Relaxed structures from a DFT study of C at the coincidence interface of Cu(111) with N-terminated wurtzite AlN(000-1)

They can include metastable forms and reference structures, such as a clean host or a free molecule. Learned potentials proposed many of the starting structures, and made any amorphous part.

A slab (Al36CCu87N36, net moment 5.9 μB), relaxed in r2SCAN with the first 31 atoms held:
160
Lattice="8.849 2.1896 0 -6.3207 6.5687 0 0 0 35.87" pbc="T T F"
N 1.267 1.196 14.029
N 4.219 1.945 14.029
N 7.164 2.667 14.021
N -0.851 3.387 14.015
N 2.095 4.127 14.029
N 5.051 4.865 14.015
N -2.94 5.584 14.015
N -0.003 6.316 14.021
N 2.949 7.043 14.021
Al 0.829 2.896 14.648
Al 3.787 3.656 14.648
Al -3.355 7.284 14.648
Al -4.211 4.38 14.658
Al 6.729 4.367 14.658
Al -1.257 5.089 14.658
Al 1.676 5.836 14.672
Al -0.412 8.021 14.672
Al 2.525 8.737 14.672
Cu -0.004 0.984 17.049
Cu 6.314 3.134 16.995
Cu -1.249 3.168 16.955
Cu -2.552 5.348 16.955
Cu 0.017 5.346 16.995
Cu 2.546 5.334 17.049
Cu 5.061 5.319 16.955
Cu -5.071 5.355 16.995
Cu -1.282 7.519 17.049
Cu 1.263 7.531 16.978
Cu 2.513 0.97 17.111
Cu 3.792 3.136 17.111
Cu 1.276 3.161 17.111
N 0.842 2.909 6.502
N 4.634 6.559 6.502
N -0.423 8.018 6.501
N 3.791 3.639 6.729
N 6.741 4.369 6.729
N -1.266 5.099 6.728
N 1.684 5.828 6.728
N -3.373 7.289 6.729
N 2.527 8.748 6.728
Al 1.243 1.284 7.069
Al 4.289 1.914 7.068
Al 7.104 2.61 7.066
Al -0.767 3.374 7.067
Al 2.048 4.069 7.069
Al 5.036 4.933 7.067
Al -3.009 5.531 7.067
Al -0.02 6.393 7.066
Al 3.025 7.022 7.066
N 1.264 1.201 9.018
N 4.208 1.938 9.017
N 7.166 2.668 9.015
N -0.848 3.396 9.016
N 2.109 4.128 9.017
N 5.056 4.851 9.016
N -2.947 5.59 9.016
N 0 6.311 9.015
N 2.943 7.047 9.015
Al 0.842 2.908 9.585
Al 3.79 3.639 9.596
Al 6.74 4.368 9.592
Al -1.264 5.098 9.592
Al 1.684 5.829 9.594
Al 4.634 6.56 9.58
Al -3.372 7.289 9.596
Al -0.423 8.018 9.583
Al 2.527 8.748 9.595
N 0.842 2.907 11.512
N 3.789 3.64 11.519
N 6.738 4.367 11.511
N -1.262 5.097 11.512
N 1.685 5.829 11.515
N 4.634 6.562 11.505
N -3.37 7.29 11.519
N -0.423 8.017 11.508
N 2.526 8.748 11.515
Al 1.263 1.203 12.104
Al 4.216 1.938 12.104
Al 7.161 2.665 12.099
Al -0.847 3.392 12.093
Al 2.102 4.127 12.104
Al 5.054 4.86 12.094
Al -2.947 5.584 12.094
Al 0 6.315 12.099
Al 2.949 7.046 12.099
Cu -0.011 2.427 19.117
Cu 5.067 2.407 19.138
Cu 7.58 2.411 19.11
Cu -3.805 4.604 19.06
Cu -1.267 4.617 19.06
Cu 1.263 4.627 19.137
Cu 3.798 4.61 19.117
Cu 6.325 4.602 19.06
Cu -5.078 6.792 19.136
Cu -2.535 6.788 19.117
Cu 0.003 6.801 19.112
Cu 2.516 6.803 19.11
Cu 2.524 2.419 19.162
Cu -2.535 3.875 21.116
Cu -1.277 1.679 21.155
Cu 1.246 1.686 21.185
Cu 3.789 1.675 21.185
Cu 6.319 1.683 21.191
Cu -0.015 3.881 21.165
Cu 2.527 3.885 21.186
Cu 5.059 3.878 21.164
Cu -3.802 6.054 21.165
Cu -1.263 6.062 21.157
Cu 1.257 6.07 21.191
Cu 3.783 6.073 21.156
Cu 2.517 8.251 21.19
Cu 2.51 0.946 23.23
Cu -1.283 3.141 23.197
Cu 3.792 3.14 23.229
Cu 6.316 3.137 23.25
Cu 1.253 3.154 23.23
Cu -2.532 5.322 23.197
Cu 5.051 5.34 23.198
Cu -1.265 7.512 23.25
Cu -0.022 0.95 23.251
Cu -5.074 5.329 23.253
Cu -0.008 5.339 23.25
Cu 2.521 5.345 23.251
Cu 1.253 7.521 23.264
Cu -0.038 2.41 25.264
Cu 2.517 2.409 25.272
Cu 5.042 2.413 25.309
Cu -3.795 4.611 25.263
Cu -1.269 4.587 25.263
Cu 1.253 4.595 25.312
Cu 3.795 4.623 25.262
Cu 6.296 4.601 25.261
Cu -5.065 6.79 25.314
Cu -2.529 6.766 25.263
Cu 7.576 2.393 25.375
Cu 0 6.8 25.375
Cu 2.5 6.795 25.381
C 1.245 7.523 26.802
Cu 3.763 1.61 27.286
Cu -1.395 1.652 27.327
Cu 1.206 1.728 27.287
Cu 0.02 3.817 27.345
Cu -2.537 3.868 27.309
Cu 2.587 3.886 27.286
Cu 4.989 3.868 27.342
Cu -1.188 5.966 27.327
Cu -3.771 6.106 27.345
Cu 3.822 6.175 27.329
Cu 6.149 1.705 27.894
Cu 1.313 5.908 27.874
Cu 2.622 8.371 27.874
Cu -0.269 1.97 29.34
Cu 4.016 2.706 29.349
Cu 1.517 3.55 29.349
Cu -1.163 4.357 29.349
Cu 6.049 4.615 29.347
Cu -3.648 4.811 29.347
Cu 3.533 5.042 29.34
Cu -2.028 6.78 29.339
Cu 2.03 0.966 29.35

A slab (Al36Cu87N36, net moment 5.9 μB), relaxed in r2SCAN with the first 31 atoms held:
159
Lattice="8.849 2.1896 0 -6.3207 6.5687 0 0 0 35.87" pbc="T T F"
N 1.267 1.196 14.03
N 4.22 1.945 14.03
N 7.164 2.667 14.021
N -0.851 3.387 14.015
N 2.095 4.127 14.03
N 5.051 4.865 14.015
N -2.94 5.584 14.015
N -0.003 6.316 14.021
N 2.949 7.043 14.021
Al 0.829 2.896 14.648
Al 3.787 3.656 14.648
Al -3.355 7.284 14.648
Al -4.211 4.38 14.658
Al 6.729 4.367 14.658
Al -1.257 5.089 14.658
Al 1.676 5.836 14.672
Al -0.412 8.021 14.672
Al 2.525 8.737 14.672
Cu -0.004 0.984 17.049
Cu 6.314 3.134 16.995
Cu -1.249 3.168 16.955
Cu -2.552 5.348 16.955
Cu 0.017 5.346 16.995
Cu 2.547 5.334 17.049
Cu 5.061 5.319 16.955
Cu -5.071 5.355 16.995
Cu -1.282 7.519 17.049
Cu 1.263 7.531 16.977
Cu 2.513 0.97 17.111
Cu 3.792 3.136 17.111
Cu 1.276 3.161 17.111
N 0.842 2.909 6.502
N 4.634 6.558 6.502
N -0.423 8.018 6.501
N 3.791 3.639 6.729
N 6.741 4.369 6.729
N -1.265 5.098 6.729
N 1.684 5.828 6.728
N -3.372 7.288 6.729
N 2.527 8.748 6.728
Al 1.244 1.284 7.069
Al 4.29 1.914 7.069
Al 7.104 2.61 7.066
Al -0.767 3.373 7.068
Al 2.048 4.069 7.069
Al 5.036 4.933 7.067
Al -3.008 5.53 7.067
Al -0.02 6.393 7.066
Al 3.025 7.023 7.066
N 1.265 1.201 9.018
N 4.208 1.938 9.017
N 7.166 2.668 9.015
N -0.848 3.396 9.017
N 2.109 4.128 9.018
N 5.055 4.85 9.016
N -2.947 5.59 9.016
N 0.001 6.31 9.015
N 2.943 7.047 9.015
Al 0.842 2.908 9.585
Al 3.79 3.639 9.596
Al 6.74 4.368 9.592
Al -1.264 5.098 9.592
Al 1.685 5.828 9.594
Al 4.634 6.559 9.58
Al -3.372 7.289 9.596
Al -0.423 8.018 9.583
Al 2.527 8.748 9.594
N 0.842 2.906 11.512
N 3.789 3.64 11.519
N 6.738 4.367 11.512
N -1.262 5.096 11.512
N 1.685 5.829 11.515
N 4.634 6.562 11.505
N -3.37 7.289 11.519
N -0.423 8.017 11.508
N 2.526 8.748 11.515
Al 1.263 1.203 12.104
Al 4.216 1.938 12.104
Al 7.161 2.665 12.099
Al -0.846 3.392 12.094
Al 2.102 4.126 12.104
Al 5.054 4.86 12.094
Al -2.947 5.584 12.094
Al -0.001 6.315 12.099
Al 2.949 7.046 12.099
Cu -0.01 2.427 19.12
Cu 5.068 2.409 19.133
Cu 7.581 2.412 19.11
Cu -3.805 4.605 19.06
Cu -1.266 4.619 19.06
Cu 1.264 4.627 19.134
Cu 3.799 4.611 19.121
Cu 6.325 4.603 19.059
Cu -5.076 6.793 19.133
Cu -2.533 6.789 19.121
Cu 0.005 6.802 19.111
Cu 2.518 6.804 19.11
Cu 2.526 2.42 19.166
Cu -2.535 3.875 21.114
Cu -1.278 1.681 21.159
Cu 1.249 1.684 21.188
Cu 3.793 1.679 21.188
Cu 6.319 1.68 21.186
Cu -0.012 3.882 21.166
Cu 2.523 3.885 21.189
Cu 5.058 3.877 21.165
Cu -3.801 6.058 21.164
Cu -1.263 6.061 21.16
Cu 1.259 6.072 21.186
Cu 3.785 6.074 21.159
Cu 2.515 8.254 21.186
Cu -0.02 0.952 23.248
Cu 2.515 0.952 23.236
Cu -1.282 3.143 23.201
Cu 3.788 3.144 23.235
Cu 6.312 3.138 23.244
Cu 1.253 3.151 23.237
Cu -5.072 5.337 23.245
Cu -2.532 5.328 23.201
Cu -0.004 5.34 23.245
Cu 2.521 5.347 23.248
Cu 5.05 5.343 23.2
Cu -1.265 7.517 23.248
Cu 1.254 7.525 23.266
Cu -0.035 2.413 25.27
Cu 2.516 2.41 25.291
Cu 5.051 2.399 25.31
Cu 7.565 2.389 25.343
Cu -3.792 4.615 25.265
Cu -1.267 4.579 25.266
Cu 1.258 4.61 25.312
Cu 3.796 4.617 25.269
Cu 6.289 4.6 25.264
Cu -5.081 6.788 25.311
Cu -2.532 6.766 25.27
Cu 0.009 6.792 25.347
Cu 2.503 6.805 25.345
Cu -1.389 1.641 27.307
Cu 3.778 1.6 27.302
Cu 1.19 1.716 27.302
Cu -2.539 3.865 27.312
Cu 2.585 3.902 27.301
Cu -1.188 5.974 27.309
Cu 3.807 6.173 27.307
Cu 0.042 3.846 27.359
Cu 5.002 3.831 27.356
Cu -3.813 6.11 27.357
Cu 6.266 1.636 27.515
Cu 1.309 6.04 27.516
Cu 2.502 8.302 27.512
Cu -0.283 1.997 29.323
Cu 6.055 4.626 29.35
Cu -3.644 4.798 29.349
Cu 3.564 5.037 29.322
Cu -2.046 6.753 29.325
Cu 2.05 1.008 29.372
Cu 3.969 2.7 29.372
Cu 1.541 3.514 29.372
Cu -1.177 4.357 29.35
